Relaxed surfaces of TaTi3N4 (Pm-3m)

Miller indices refer to the conventional cell with roughly a = 4.3 Å. A slab's termination, or an adsorbate's site, needn't be the most stable one. Unless it was free, the lattice is the bulk crystal's, which may come from another functional.

A (100) slab (12 N, 3 Ta and 9 Ti atoms), relaxed in PBEsol with the first 8 atoms held:
24
Lattice="4.2545 0 0 0 4.2545 0 0 0 25.5362" pbc="T T F"
Ta 0 0 11.704
N 2.127 0 11.704
N 0 2.127 11.704
Ti 2.127 2.127 11.704
N 0 0 13.832
Ti 2.127 0 13.832
Ti 0 2.127 13.832
N 2.127 2.127 13.832
N 2.127 0 7.346
N 0 2.127 7.346
Ta 0 0 7.575
Ti 2.127 2.127 7.605
N 0 0 9.571
Ti 2.127 0 9.584
Ti 0 2.127 9.584
N 2.127 2.127 9.587
Ti 2.127 2.127 15.937
Ta 0 0 15.965
N 2.127 0 15.962
N 0 2.127 15.962
Ti 2.127 0 17.967
Ti 0 2.127 17.967
N 2.127 2.127 18.121
N 0 0 18.167
